Relaxed surfaces of CaRuO4 (Pbcn)

Miller indices refer to the conventional cell with roughly a = 5.0 Å, b = 12.4 Å, c = 5.0 Å. A slab's termination, or an adsorbate's site, needn't be the most stable one. Unless it was free, the lattice is the bulk crystal's, which may come from another functional.

A (111) slab (12 Ca, 48 O and 12 Ru atoms), relaxed in RPBE with the first 24 atoms held:
72
Lattice="7.3482 0 0 -3.4346 13.1483 0 0 0 24.9957" pbc="T T F"
O 1.389 3.323 11.031
O 1.518 6.873 11.441
O 6.668 1.328 11.471
O 4.592 6.851 11.516
O -0.329 11.559 11.513
Ru 1.098 1.747 11.902
Ru 3.055 8.321 11.902
O 2.876 1.163 12.042
O 4.347 9.599 12.058
Ca 4.772 2.655 12.166
Ca -0.619 9.229 12.166
O 6.065 4.687 12.54
O 1.762 9.484 12.455
Ca 1.098 4.941 12.83
Ca 3.055 11.515 12.83
O 3.48 4.571 12.938
O -2.398 13.008 12.954
Ru 4.772 5.85 13.093
Ru -0.619 12.424 13.093
O 0.808 2.611 13.482
O 3.235 7.319 13.479
O 1.159 12.842 13.524
O -1.039 7.297 13.555
O -0.91 10.847 13.965
O -1.138 8.733 6.994
O 5.235 4.407 7.589
O 3.328 2.335 7.913
O 3.509 12.614 7.988
O 1.283 8.032 8.109
O 0.842 10.757 8.297
O 6.671 2.246 8.428
Ru -0.365 9.396 8.396
Ru 4.91 2.897 8.506
Ca 1.315 3.627 8.784
Ca 3.249 10.373 8.794
O -1.731 10.555 8.944
O 2.64 5.687 8.979
O 0.058 5.627 9.327
Ca 5.037 5.992 9.363
Ca -0.422 12.538 9.429
Ru 6.682 0.35 9.504
O 4.905 0.921 9.533
Ru 1.375 6.893 9.529
O -0.389 8.34 9.922
O 1.142 0.771 9.952
O 2.943 8.307 10.025
O 4.713 3.761 10.082
O 2.974 11.907 10.451
O 4.854 2.264 14.546
O 3.115 10.409 14.914
O 2.772 0.251 15.044
O 4.883 5.863 14.97
O 0.869 5.831 15.074
O 6.357 0.101 15.463
Ru 4.58 0.672 15.492
Ru -0.897 7.277 15.467
Ca 0.901 1.632 15.567
Ca 2.788 8.178 15.633
O 0.42 8.543 15.67
O -2.161 8.483 16.016
O 2.21 3.616 16.053
Ca 4.58 3.798 16.203
Ca -0.836 10.543 16.211
Ru 2.918 11.273 16.489
Ru 0.845 4.774 16.6
O 1.157 11.925 16.568
O -0.363 3.413 16.698
O -0.806 6.137 16.886
O 4.318 1.557 17.008
O -2.849 11.835 17.082
O 2.592 9.763 17.406
O 1.615 5.438 18.002

A (111) slab with N added as an adsorbate (12 Ca, 1 N, 48 O and 12 Ru atoms, net moment 1 μB), relaxed in RPBE with the first 48 atoms held:
73
Lattice="7.3482 0 0 -3.4346 13.1483 0 0 0 24.9957" pbc="T T F"
O -1.138 8.733 5.744
O 5.235 4.407 6.339
O 3.328 2.335 6.663
O 3.509 12.614 6.738
O 1.283 8.032 6.859
O 0.842 10.757 7.047
Ru -0.365 9.396 7.146
O 6.671 2.246 7.178
Ru 4.91 2.897 7.256
Ca 1.315 3.627 7.534
Ca 3.249 10.373 7.544
O 2.64 5.687 7.729
O -1.731 10.555 7.694
O 0.058 5.627 8.077
Ca 5.037 5.992 8.113
Ca -0.422 12.538 8.179
Ru 6.682 0.35 8.254
O 4.905 0.921 8.283
Ru 1.375 6.893 8.279
O 1.142 0.771 8.702
O -0.389 8.34 8.672
O 4.713 3.761 8.832
O 2.943 8.307 8.775
O 2.974 11.907 9.201
O 1.389 3.323 9.781
O 6.668 1.328 10.221
O 1.518 6.873 10.191
O 4.592 6.851 10.266
O -0.329 11.559 10.263
Ru 1.098 1.747 10.652
Ru 3.055 8.321 10.652
O 2.876 1.163 10.792
O 4.347 9.599 10.808
Ca 4.772 2.655 10.916
Ca -0.619 9.229 10.916
O 1.762 9.484 11.205
O 6.065 4.687 11.29
Ca 1.098 4.941 11.58
Ca 3.055 11.515 11.58
O 3.48 4.571 11.688
O -2.398 13.008 11.704
Ru 4.772 5.85 11.843
Ru -0.619 12.424 11.843
O 0.808 2.611 12.232
O 3.235 7.319 12.229
O -1.039 7.297 12.305
O 1.159 12.842 12.274
O -0.91 10.847 12.715
O 4.913 2.245 13.287
O 2.745 0.287 13.741
O 4.884 5.868 13.717
O 0.862 5.865 13.829
O 3.009 10.457 13.784
Ru 4.534 0.656 14.222
Ru -0.919 7.302 14.227
Ca 2.747 8.213 14.216
O 6.378 0.08 14.269
Ca 0.907 1.626 14.342
O 0.408 8.565 14.507
O 2.211 3.654 14.795
O 5.129 8.49 14.76
Ca 4.595 3.789 14.929
Ca -0.88 10.638 14.949
Ru 2.978 11.505 15.31
O 1.081 12.001 15.263
Ru 0.848 4.801 15.353
O -0.354 3.435 15.457
O -0.829 6.156 15.638
O 4.26 1.582 15.724
O -2.657 12.023 15.724
N 2.644 10.293 16.573
O 1.596 5.474 16.762
O 2.15 9.74 17.499
